Relaxed structures: I41/amd Sn(100) on P21/m Nb2Se3(10-1)

7 cells of Sn(100) on 4 of Nb2Se3(10-1), with [011] along [010]; the film is strained by +5.0% and +0.7% in the plane and −2.7% along its normal. The learned potential PET-MAD placed the film on the substrate, for up to three pairs of terminations. DFT then relaxed up to 6 Å on each side of the interface, with the rest of the substrate held and the rest of the film rigid, and the same atoms of each slab alone.

The interface (Nb32Se48Sn56), relaxed in r2SCAN+rVV10:
136
Lattice="-6.9056 0 0 -3.4528 -19.9282 0 0 0 34.56" pbc="T T F"
Se -7.769 -13.483 6.965
Se -4.316 -13.483 6.965
Se -4.316 -3.519 6.965
Se -0.863 -3.519 6.965
Se -6.037 -10.204 7.102
Se -2.584 -10.204 7.102
Se -6.037 -0.24 7.102
Se -2.584 -0.24 7.102
Se -9.49 -16.47 7.463
Se -6.037 -16.47 7.463
Se -6.037 -6.506 7.463
Se -2.584 -6.506 7.463
Nb -7.763 -18.307 7.932
Nb -4.31 -18.307 7.932
Nb -7.763 -8.343 7.932
Nb -4.31 -8.343 7.932
Nb -7.767 -11.609 8.676
Nb -4.314 -11.609 8.676
Nb -4.314 -1.645 8.676
Nb -0.861 -1.645 8.676
Nb -6.044 -14.024 8.807
Nb -2.591 -14.024 8.807
Nb -6.044 -4.06 8.807
Nb -2.591 -4.06 8.807
Nb -9.493 -17.27 9.977
Nb -6.04 -17.27 9.977
Nb -6.04 -7.306 9.977
Nb -2.587 -7.306 9.977
Se -7.766 -19.161 10.269
Se -4.313 -19.161 10.269
Se -7.766 -9.197 10.269
Se -4.313 -9.197 10.269
Se -6.04 -12.133 10.476
Se -2.587 -12.133 10.476
Se -6.04 -2.169 10.476
Se -2.587 -2.169 10.476
Se -7.764 -15.264 10.623
Se -4.311 -15.264 10.623
Se -7.764 -5.3 10.623
Se -4.311 -5.3 10.623
Se -6.047 -17.377 12.898
Se -6.025 -7.441 12.939
Se -2.565 -7.419 12.862
Se -9.501 -17.403 12.987
Se -7.744 -10.578 13.028
Se -4.318 -0.591 13.037
Se -4.301 -10.591 13.1
Se -0.864 -0.61 13.119
Se -6.045 -13.553 13.322
Se -6.025 -3.576 13.272
Se -2.586 -3.558 13.29
Se -2.581 -13.546 13.355
Nb -7.77 -15.425 13.649
Nb -4.316 -15.418 13.643
Nb -4.299 -5.455 13.58
Nb -7.756 -5.44 13.577
Nb -7.583 -18.63 14.719
Nb -4.537 -18.593 14.719
Nb -7.928 -8.663 14.677
Nb -4.089 -8.627 14.673
Nb -6.094 -11.248 14.841
Nb -2.509 -11.198 14.841
Nb -5.963 -1.291 14.835
Nb -2.657 -1.236 14.856
Nb -6.059 -4.472 15.642
Nb -6.023 -14.384 15.733
Nb -2.594 -4.451 15.663
Nb -2.55 -14.43 15.755
Se -7.712 -16.273 16.137
Se -4.308 -16.256 16.136
Se -7.796 -6.309 16.07
Se -4.314 -6.306 16.071
Se -9.516 -19.255 16.394
Se -4.288 -12.479 16.44
Se -6.002 -9.264 16.377
Se -0.857 -2.565 16.422
Se -7.749 -12.485 16.495
Se -4.341 -2.583 16.467
Se -6.05 -19.353 16.641
Se -2.564 -9.357 16.592
Sn -9.104 -14.927 19.162
Sn -10.08 -19.398 19.322
Sn -6.211 -13.881 19.252
Sn -5.151 -9.351 19.329
Sn -3.736 -5.195 19.349
Sn -4.717 -16.633 19.444
Sn -3.719 -12.117 19.392
Sn -2.36 -7.962 19.401
Sn -6.558 -6.485 19.387
Sn -1.013 -3.622 19.355
Sn -5.182 -2.204 19.448
Sn -7.557 -17.686 19.482
Sn -7.774 -10.957 19.453
Sn -2.462 -0.854 19.508
Sn -2.788 -13.774 22.014
Sn -6.715 -19.35 22.095
Sn -5.575 -15.004 22.066
Sn -7.044 -12.254 22.114
Sn -1.637 -9.341 22.111
Sn -5.748 -8.036 22.114
Sn -3.085 -6.484 22.126
Sn -7.203 -5.179 22.122
Sn -4.538 -3.665 22.101
Sn -4.047 -17.88 22.195
Sn -8.222 -16.508 22.173
Sn -4.301 -10.869 22.212
Sn -1.758 -2.337 22.202
Sn -6.019 -0.774 22.212
Sn -10.153 -19.436 25.006
Sn -7.534 -17.841 25.003
Sn -4.728 -16.589 25.006
Sn -9.014 -14.994 25.003
Sn -6.207 -13.742 25.006
Sn -3.588 -12.147 25.003
Sn -7.687 -10.895 25.006
Sn -5.068 -9.3 25.003
Sn -2.261 -8.049 25.006
Sn -6.548 -6.454 25.003
Sn -3.741 -5.202 25.006
Sn -1.122 -3.607 25.003
Sn -5.221 -2.355 25.006
Sn -2.602 -0.76 25.003
Sn -6.769 -19.33 27.683
Sn -4.04 -17.938 27.685
Sn -8.249 -16.483 27.683
Sn -5.52 -15.091 27.685
Sn -2.823 -13.636 27.683
Sn -7 -12.244 27.685
Sn -4.303 -10.789 27.683
Sn -8.479 -9.397 27.685
Sn -5.783 -7.942 27.683
Sn -3.054 -6.55 27.685
Sn -7.263 -5.096 27.683
Sn -4.533 -3.703 27.685
Sn -1.837 -2.249 27.683
Sn -6.013 -0.856 27.685

The strained slab of I41/amd Sn(100) alone (Sn56), relaxed in r2SCAN+rVV10:
56
Lattice="-6.9056 0 0 -3.4528 -19.9282 0 0 0 21.6" pbc="T T F"
Sn -10.204 -19.352 6.664
Sn -7.492 -17.931 6.661
Sn -4.778 -16.506 6.663
Sn -8.97 -15.084 6.66
Sn -6.258 -13.659 6.662
Sn -3.545 -12.238 6.661
Sn -7.739 -10.813 6.662
Sn -5.024 -9.39 6.66
Sn -2.311 -7.964 6.663
Sn -6.502 -6.544 6.66
Sn -3.792 -5.117 6.664
Sn -1.078 -3.695 6.661
Sn -5.27 -2.27 6.664
Sn -2.556 -0.849 6.661
Sn -6.719 -19.389 9.343
Sn -4.04 -17.9 9.344
Sn -8.201 -16.543 9.342
Sn -5.525 -15.055 9.344
Sn -2.775 -13.697 9.342
Sn -7.004 -12.207 9.345
Sn -4.254 -10.849 9.342
Sn -8.482 -9.359 9.345
Sn -5.733 -8.003 9.343
Sn -3.056 -6.512 9.345
Sn -7.214 -5.155 9.341
Sn -4.536 -3.665 9.345
Sn -1.786 -2.308 9.342
Sn -6.016 -0.819 9.343
Sn -10.145 -19.445 12.261
Sn -7.526 -17.85 12.258
Sn -4.719 -16.598 12.261
Sn -9.006 -15.003 12.258
Sn -6.199 -13.752 12.261
Sn -3.58 -12.156 12.258
Sn -7.679 -10.905 12.261
Sn -5.06 -9.31 12.258
Sn -2.253 -8.058 12.261
Sn -6.54 -6.463 12.258
Sn -3.733 -5.211 12.261
Sn -1.114 -3.616 12.258
Sn -5.213 -2.364 12.261
Sn -2.594 -0.769 12.258
Sn -6.761 -19.339 14.938
Sn -4.032 -17.947 14.94
Sn -8.241 -16.492 14.938
Sn -5.512 -15.1 14.94
Sn -2.815 -13.645 14.938
Sn -6.992 -12.253 14.94
Sn -4.295 -10.799 14.938
Sn -8.471 -9.406 14.94
Sn -5.775 -7.952 14.938
Sn -3.045 -6.559 14.94
Sn -7.254 -5.105 14.938
Sn -4.525 -3.712 14.94
Sn -1.829 -2.258 14.938
Sn -6.005 -0.865 14.94
